Relaxed surfaces of NaO (I41/acd)

Miller indices refer to the conventional cell with roughly a = 5.9 Å, c = 12.0 Å. A slab's termination, or an adsorbate's site, needn't be the most stable one. Unless it was free, the lattice is the bulk crystal's, which may come from another functional.

A (112) slab (24 Na and 24 O atoms), relaxed in r2SCAN:
48
Lattice="7.2638 0 0 0 8.3842 0 0 0 24.0125" pbc="T T F"
Na 4.395 0.616 7.584
Na 0.763 7.769 7.584
O 2.128 1.148 7.822
O 5.76 7.236 7.822
Na 0.358 2.837 8.017
Na 3.99 5.547 8.017
O 5.426 3.828 8.534
O 1.794 4.556 8.534
O 5.447 2.324 8.658
O 1.815 6.061 8.658
Na 3.224 2.807 9.042
Na 6.856 5.577 9.042
O 1.402 1.042 9.162
O 5.034 7.342 9.162
Na 6.446 0.688 9.814
Na 2.815 7.696 9.814
Na 5.658 3.509 10.808
Na 2.026 4.876 10.808
Na 1.615 1.474 11.442
O 3.441 3.156 11.369
O 7.073 5.228 11.369
Na 5.246 6.91 11.442
O 6.66 0.265 12.006
O 6.66 1.781 12.006
O 3.028 6.603 12.006
O 3.028 8.12 12.006
Na 4.442 1.474 12.571
O 2.616 3.156 12.644
O 6.248 5.228 12.644
Na 0.811 6.91 12.571
Na 0.399 3.509 13.205
Na 4.031 4.876 13.205
Na 6.874 0.688 14.198
Na 3.242 7.696 14.198
O 4.655 1.042 14.85
O 1.023 7.342 14.85
Na 2.833 2.807 14.97
Na 6.465 5.577 14.97
O 0.61 2.324 15.354
O 4.242 6.061 15.354
O 0.631 3.828 15.479
O 4.263 4.556 15.479
Na 5.699 2.837 15.996
Na 2.067 5.547 15.996
O 3.929 1.148 16.19
O 0.297 7.236 16.19
Na 1.662 0.616 16.429
Na 5.294 7.769 16.429

A (111) slab (48 Na and 48 O atoms), relaxed in r2SCAN:
96
Lattice="8.3842 0 0 -4.1921 12.583 0 0 0 27.4096" pbc="T T F"
Na 0.775 0.306 7.597
O 7.398 1.678 7.612
Na 1.41 12.526 8.162
O 3.901 1.36 8.416
Na 5.635 2.764 8.374
O 2.421 1.595 8.499
O -2.968 10.771 8.476
Na 3.59 9.497 8.638
Na 0.666 2.778 9.013
O 7.33 1.279 9.083
Na -1.322 9.215 9.104
O 0.417 10.648 9.32
O 2.953 7.4 9.387
Na -1.341 12.164 9.433
Na 4.776 6.178 9.535
O 1.914 10.759 9.475
O -3.106 10.559 9.983
Na 1.339 5.877 10.078
O -0.401 7.288 10.218
Na 3.506 2.507 10.322
O 5.251 4.071 10.286
Na 3.528 12.037 10.299
O -1.897 7.392 10.357
Na 1.38 8.778 10.375
O 3.146 7.166 10.887
O 0.279 3.859 11.026
Na 6.975 2.267 11.11
O 1.788 3.873 11.142
Na -1.455 5.356 11.253
Na 4.909 8.671 11.254
Na 0.725 11.609 11.403
O 3.188 0.537 11.596
O 5.217 3.622 11.742
Na 3.472 5.114 12.03
Na -2.679 11.406 12.131
O 6.625 0.337 12.333
O 8.14 0.288 12.349
Na 1.46 1.863 12.313
Na -0.691 8.17 12.342
O 1.074 9.631 12.55
O 3.191 0.055 13.035
Na 4.845 1.623 13.019
Na 2.733 7.928 13.056
Na 0.64 4.675 13.213
O 4.487 9.417 13.329
O -2.38 9.459 13.305
O -1.081 6.164 13.401
Na 2.752 10.944 13.463
Na 5.632 4.439 13.946
O 1.081 9.219 14.009
O 2.38 5.924 14.105
O 3.897 5.966 14.081
Na -0.64 10.708 14.196
Na 7.731 1.177 14.39
O 1.001 2.745 14.375
Na 5.652 7.455 14.354
O -1.074 5.751 14.86
Na 2.732 0.937 15.097
O 4.437 2.512 15.06
O 5.951 2.463 15.076
Na 0.691 7.213 15.067
Na 2.679 3.977 15.279
Na 4.912 10.269 15.379
O 3.168 11.761 15.667
O 1.004 2.263 15.813
Na -0.725 3.773 16.007
Na 3.476 6.712 16.155
Na 1.455 10.027 16.157
Na 5.602 0.533 16.299
O -1.788 11.51 16.267
O -0.279 11.524 16.383
O 5.238 8.217 16.522
Na -1.38 6.605 17.034
Na 0.686 0.293 17.088
Na 4.856 3.345 17.111
O 1.897 7.991 17.052
O 3.134 11.312 17.124
O 0.401 8.094 17.192
Na -1.339 9.506 17.332
O 3.106 4.824 17.426
O 6.47 4.624 17.935
Na 3.609 9.205 17.874
Na 1.341 3.218 17.977
O 5.431 7.982 18.023
O -0.417 4.735 18.09
O 5.246 1.521 18.326
Na 1.322 6.168 18.306
Na 3.526 0.022 18.396
Na 4.794 5.886 18.771
O 1.771 1.205 18.911
O 2.968 4.612 18.933
Na 6.942 0.036 19.036
O 0.291 1.44 18.994
Na 6.974 2.857 19.247
O 5.178 1.122 19.797
Na 3.417 2.494 19.812

A (213) slab (40 Na and 40 O atoms), relaxed in r2SCAN:
80
Lattice="7.2638 0 0 2.4194 13.034 0 0 0 26.4736" pbc="T T F"
O 1.11 0.568 7.584
Na 7.597 2.805 7.842
Na 4.928 12.232 8.587
O 5.541 2.25 8.656
Na 3.993 5.455 8.69
Na 3.361 2.583 8.839
O 5.415 3.745 8.809
Na 8.016 7.709 8.784
O 1.618 1.195 8.883
O 1.805 4.383 8.89
O 5.781 7.172 9.045
Na 4.22 8.759 9.002
Na 6.734 0.494 9.072
O 1.829 5.817 9.383
O 2.049 9.415 9.453
Na 6.907 5.201 9.654
O 5.396 10.412 10.01
Na 7.635 10.833 10.196
O 4.905 6.941 10.27
O 8.677 8.868 10.734
O 5.449 11.686 10.845
Na 5.722 2.78 10.859
Na 1.649 0.631 11.001
Na 2.755 6.98 11.03
O 9.023 12.393 11.029
Na 2.026 4.023 11.142
Na 3.25 10.589 11.06
Na 6.35 8.454 11.17
O 3.51 2.314 11.371
O 6.696 0.755 11.61
Na 4.469 0.312 11.836
O 7.094 4.326 11.878
Na 5.278 5.915 12.314
O 2.612 1.946 12.54
O 3.078 5.411 12.885
Na 8.831 8.742 13.04
Na 7.665 2.198 13.144
O 6.272 4.006 13.115
Na 5.614 10.961 13.097
O 6.71 7.503 13.208
O 2.979 6.878 13.266
Na 9.287 12.183 13.329
Na 4.075 3.42 13.376
Na 8.122 5.639 13.434
O 3.417 10.375 13.359
O 6.61 8.97 13.589
O 7.077 12.436 13.933
Na 4.411 8.466 14.159
Na 2.8 1.035 14.638
O 2.595 10.055 14.595
O 0.574 0.592 14.864
O 6.179 12.067 15.103
Na 3.339 5.927 15.304
Na 7.663 10.358 15.331
O 0.666 1.988 15.444
Na 6.438 3.793 15.414
Na 6.934 7.401 15.443
Na 5.621 0.716 15.472
O 4.24 2.696 15.629
Na 3.966 11.601 15.614
O 8.275 5.513 15.74
O 4.784 7.44 16.204
Na 2.054 3.548 16.278
O 4.293 3.97 16.464
Na 2.782 9.18 16.82
O 7.64 4.966 17.02
O 7.86 8.564 17.091
Na 0.536 0.853 17.402
O 3.908 7.209 17.428
Na 5.469 5.622 17.472
O 5.651 0.152 17.59
O 7.884 9.998 17.584
Na 6.328 11.798 17.635
Na 1.673 6.673 17.69
O 4.274 10.636 17.664
Na 5.696 8.926 17.784
O 4.148 12.131 17.817
Na 4.761 2.15 17.886
Na 9.356 11.576 18.631
O 6.159 0.779 18.89
